Relaxed surfaces of Li2La2Ge3 (Cmcm)

Miller indices refer to the conventional cell with roughly a = 4.5 Å, b = 19.0 Å, c = 7.0 Å. A slab's termination, or an adsorbate's site, needn't be the most stable one. Unless it was free, the lattice is the bulk crystal's, which may come from another functional.

A (112) slab (24 Ge, 16 La and 16 Li atoms), relaxed in r2SCAN:
56
Lattice="9.7847 0 0 -2.1136 11.3036 0 0 0 25.6233" pbc="T T F"
Li 3.802 11.046 7.729
Ge 7.606 6.118 8.176
Ge 0.919 0.713 8.485
Ge 5.267 2.093 8.488
La 8.237 2.743 8.541
Li 5.477 4.626 8.508
La 5.233 7.92 8.47
Li 2.264 6.65 8.749
La -0.637 8.791 8.807
Ge 6.522 10.757 8.777
Li 3.458 0.231 9.141
Ge -0.01 5.543 9.139
La 2.478 3.214 9.219
Ge 2.511 9.142 9.354
Ge 4.096 5.638 10.618
Li 5.235 3.227 10.768
La 6.241 0.157 10.89
Ge 6.525 9.296 10.886
Ge 0.059 4.053 11.203
La 7.224 6.122 11.296
Li 4.188 8.251 11.344
La 0.444 0.826 11.573
Li 1.356 10.13 11.612
Ge 7.639 2.929 11.67
La 1.373 6.936 11.712
Ge 3.541 1.469 11.988
Ge -1.016 8.987 11.956
Li 2.487 3.937 12.331
Li 4.128 6.448 13.292
Ge 3.073 8.916 13.635
Ge 7.63 1.398 13.667
La 5.241 3.448 13.911
Li 5.258 0.255 14.012
Ge -1.025 7.455 13.953
La 6.17 9.558 14.05
Li 2.426 2.134 14.279
La -0.61 4.263 14.328
Ge 6.555 6.332 14.421
Ge 0.089 1.088 14.737
La 0.374 10.228 14.733
Li 1.38 7.158 14.855
Ge 2.519 4.747 15.005
Ge 4.103 1.242 16.27
La 4.136 7.171 16.404
Ge 6.624 4.842 16.484
Li 3.156 10.154 16.482
La 7.251 1.593 16.816
Ge -2.022 10.932 16.846
Li 4.35 3.735 16.874
Li 1.137 5.759 17.116
La 8.162 7.642 17.082
Ge 1.348 8.291 17.135
Ge 5.696 9.672 17.139
La 1.381 2.465 17.153
Ge 8.793 4.267 17.447
Li 0.699 10.642 17.895

A (001) slab (12 Ge, 8 La and 8 Li atoms), relaxed in r2SCAN:
28
Lattice="4.5476 0 0 -2.2738 9.5168 0 0 0 28.8459" pbc="T T F"
Li 2.274 6.105 7.681
Ge 0 0.633 7.914
La 2.274 2.862 8.816
Ge 0 5.252 8.997
La 0 8.425 9.162
Ge 0 1.122 10.341
Li 2.274 5.782 10.396
Li 0 3.617 11.203
Ge 2.274 8.372 11.413
La 2.274 1.01 12.644
Ge 2.274 4.193 12.688
La 0 6.453 12.695
Li 0 3.565 13.927
Ge 2.274 8.368 13.929
Ge 0 1.149 14.917
Li 2.274 5.952 14.919
La 2.274 3.063 16.151
Ge 0 5.323 16.158
La 0 8.507 16.202
Ge 0 1.145 17.433
Li 2.274 5.9 17.643
Li 0 3.735 18.45
Ge 2.274 8.395 18.505
La 2.274 1.091 19.684
Ge 2.274 4.265 19.849
La 0 6.655 20.03
Ge 2.274 8.884 20.932
Li 0 3.411 21.165

A (010) slab (24 Ge, 16 La and 16 Li atoms), relaxed in r2SCAN with the first 32 atoms held:
56
Lattice="7.0367 0 0 0 9.0953 0 0 0 34.6736" pbc="T T F"
Ge 0.499 0 13.142
Ge 3.02 0 13.142
Ge 0.499 4.548 13.142
Ge 3.02 4.548 13.142
La 5.277 2.274 13.296
La 5.277 6.821 13.296
La 1.759 2.274 15.286
La 1.759 6.821 15.286
Ge 4.017 0 15.44
Ge 6.538 0 15.44
Ge 4.017 4.548 15.44
Ge 6.538 4.548 15.44
La 5.277 2.274 17.337
La 5.277 6.821 17.337
Li 0.434 0 17.9
Li 3.085 0 17.9
Li 0.434 4.548 17.9
Li 3.085 4.548 17.9
Ge 1.759 2.274 18.477
Ge 1.759 6.821 18.477
Ge 5.277 0 19.621
Ge 5.277 4.548 19.621
Li 3.952 2.274 20.199
Li 6.603 2.274 20.199
Li 3.952 6.821 20.199
Li 6.603 6.821 20.199
La 1.759 0 20.762
La 1.759 4.548 20.762
Ge 0.499 2.274 22.659
Ge 3.02 2.274 22.659
Ge 0.499 6.821 22.659
Ge 3.02 6.821 22.659
La 5.277 0 8.128
Li 0.294 2.626 8.379
Li 3.224 2.626 8.379
Li 0.294 6.469 8.379
Li 3.224 6.469 8.379
Ge 1.759 0 8.817
Ge 1.759 4.548 9.228
Ge 5.277 2.182 10.116
Ge 5.277 6.913 10.116
Li 4.026 4.548 10.499
Li 6.529 4.548 10.499
Li 3.925 0 10.768
Li 6.63 0 10.768
La 1.759 2.275 11.2
La 1.759 6.82 11.2
La 5.277 0 22.781
La 5.277 4.548 22.882
La 1.759 0 24.645
La 1.759 4.548 24.688
Ge 3.989 2.278 25.014
Ge 6.566 2.278 25.014
Ge 3.989 6.817 25.014
Ge 6.566 6.817 25.014
La 5.277 0 26.502

A (011) slab (24 Ge, 16 La and 16 Li atoms), relaxed in r2SCAN:
56
Lattice="4.5476 0 0 0 20.2927 0 0 0 28.8239" pbc="T T F"
Li 0 12.249 7.707
La 2.274 15.217 8.313
Ge 0 17.273 8.47
Li 0 19.914 8.552
La 0 3.07 9.017
Ge 2.274 12.159 9.145
Ge 2.274 5.145 9.403
Ge 2.274 7.589 9.485
Ge 2.274 0.974 9.741
La 0 9.814 9.906
Li 0 13.071 10.297
Ge 0 15.721 10.398
La 2.274 18.181 10.672
Li 0 0.733 11.097
Li 2.274 3.294 11.187
La 0 6.126 11.385
Ge 2.274 8.587 11.825
Li 2.274 11.231 11.813
La 2.274 14.386 12.213
Ge 0 3.146 12.563
Ge 0 16.609 12.737
Ge 0 12.242 12.945
Ge 0 19.085 12.851
La 2.274 1.019 13.345
Li 2.274 4.194 13.608
Ge 2.274 6.844 13.623
La 0 9.257 14.019
Li 2.274 12.116 14.362
Li 0 14.663 14.462
La 2.274 17.522 14.805
Li 0 2.293 15.216
Ge 0 19.935 15.201
La 0 5.468 15.479
Ge 2.274 14.537 15.879
Ge 2.274 7.694 15.973
Ge 2.274 10.17 16.087
Ge 2.274 3.34 16.261
La 0 12.393 16.611
Li 0 15.548 17.011
Ge 0 18.192 16.999
La 2.274 0.361 17.439
Li 0 3.192 17.637
Li 2.274 5.753 17.727
La 0 8.598 18.152
Ge 2.274 11.058 18.426
Li 2.274 13.708 18.527
La 2.274 16.965 18.918
Ge 0 5.512 19.083
Ge 0 19.19 19.339
Ge 0 1.341 19.421
Ge 0 14.62 19.679
La 2.274 3.416 19.807
Li 2.274 6.866 20.272
Ge 2.274 9.506 20.354
La 0 11.562 20.511
Li 2.274 14.53 21.117
